Relaxed structures: AlSb/In0.625Ga0.375P0.5Sb0.5 on GaSb(001)

Each layer is strained to the substrate's lattice, and an alloy is one quasirandom cell.

Bulk In0.625Ga0.375P0.5Sb0.5, strained in its (001) plane (6 Ga, 10 In, 8 P and 8 Sb atoms), relaxed in r2SCAN+rVV10:
32
Lattice="8.6394 0 0 0 8.6394 0 0 0 11.9009" pbc="T T T"
In 4.212 4.297 0.696
Ga 4.299 0.002 0.823
Ga 0.157 4.465 0.832
In 8.634 8.546 0.936
P 2.287 0.068 2.153
P 2.109 4.268 2.176
P 6.334 8.597 2.203
Sb 6.56 4.352 2.273
Ga 2.159 2.143 3.389
Ga 6.479 1.95 3.541
In 2.264 6.506 3.537
Ga 6.328 6.678 3.656
Sb 0.053 1.992 5.02
Sb 4.277 2.147 4.959
P 4.366 6.565 4.988
Sb 8.57 6.612 5.107
In 4.348 4.502 6.442
In 8.605 4.278 6.623
In 4.2 8.524 6.627
Ga 0.185 8.633 6.766
Sb 2.23 4.351 8.219
P 2.121 8.56 8.157
Sb 6.569 8.59 8.165
Sb 6.397 4.369 8.285
In 2.287 1.971 9.687
In 6.294 2.112 9.853
In 2.158 6.616 9.862
In 6.498 6.52 10.037
P 4.251 1.988 11.34
Sb 0.018 2.242 11.307
P 0.067 6.435 11.389
P 4.275 6.633 11.368

A superlattice of the two layers (24 Al, 11 Ga, 13 In, 12 P and 36 Sb atoms), relaxed in r2SCAN:
96
Lattice="8.6394 0 0 0 8.6394 0 0 0 36.5073" pbc="T T T"
Al 8.613 4.309 0.745
Al 4.349 4.487 0.678
Al 4.313 8.522 0.693
Al 0.017 0.024 0.842
Sb 6.444 0.01 2.311
Sb 6.46 4.336 2.306
Sb 2.181 4.357 2.252
Sb 2.205 8.622 2.329
Al 2.198 2.188 3.825
Al 6.445 2.172 3.861
Al 2.159 6.469 3.881
Al 6.484 6.49 3.872
Sb 0.011 2.17 5.373
Sb 4.312 2.173 5.442
Sb 0.001 6.482 5.434
Sb 4.323 6.477 5.434
Al 0.008 0.021 6.966
Al 4.318 0.002 6.989
Al 0.005 4.31 6.974
Al 4.322 4.326 6.999
Sb 2.156 0.006 8.546
Sb 6.49 0.007 8.537
Sb 2.159 4.317 8.549
Sb 6.489 4.315 8.541
Al 2.163 2.16 10.115
Al 6.487 2.162 10.106
Al 2.161 6.481 10.104
Al 6.489 6.478 10.095
Sb 0.001 2.17 11.674
Sb 4.33 2.152 11.669
Sb 0.002 6.464 11.662
Sb 4.328 6.484 11.659
Al 4.323 4.32 13.216
Al 4.341 8.634 13.239
Al 8.634 8.63 13.201
Al 0.009 4.322 13.255
Sb 2.186 4.314 14.807
Sb 6.466 4.326 14.795
Sb 2.147 8.634 14.751
Sb 6.51 8.623 14.802
Al 2.16 2.124 16.342
Al 6.497 2.159 16.344
Al 2.178 6.503 16.338
Al 6.484 6.468 16.387
Sb 4.331 2.036 17.866
Sb 0.008 2.227 17.905
Sb 0.035 6.391 17.903
Sb 4.309 6.579 17.921
Ga 0.122 4.312 19.527
In 4.223 4.28 19.493
Ga 4.323 0.016 19.576
In 8.624 8.624 19.574
P 2.267 0.078 20.863
P 2.075 4.225 20.907
P 6.362 8.611 20.949
Sb 6.572 4.324 21.05
Ga 2.15 2.126 22.156
Ga 6.48 1.942 22.326
In 2.229 6.495 22.257
Ga 6.354 6.673 22.409
Sb 4.269 2.138 23.732
P 4.355 6.557 23.713
Sb 0.052 1.984 23.804
Sb 8.575 6.612 23.889
In 4.346 4.507 25.211
In 8.607 4.274 25.408
In 4.196 8.507 25.391
Ga 0.183 8.633 25.553
P 2.12 8.559 26.94
Sb 2.232 4.354 27.011
Sb 6.562 8.585 26.952
Sb 6.394 4.367 27.074
In 2.276 1.967 28.482
In 6.295 2.107 28.656
In 2.148 6.624 28.656
In 6.496 6.523 28.838
P 4.241 1.979 30.139
Sb 0.018 2.235 30.137
P 0.064 6.448 30.208
P 4.264 6.65 30.164
In 4.183 4.305 31.363
Ga 4.289 0.004 31.555
Ga 0.162 4.477 31.557
In 8.627 8.542 31.697
P 2.294 0.069 32.925
P 2.127 4.284 32.905
Sb 6.516 4.363 32.931
P 6.31 8.598 32.97
Ga 2.182 2.169 34.149
Ga 6.443 2.011 34.246
In 2.299 6.501 34.319
Ga 6.288 6.625 34.387
Sb 0.016 2.118 35.712
Sb 4.292 2.182 35.761
Sb 8.542 6.532 35.806
P 4.386 6.513 35.863
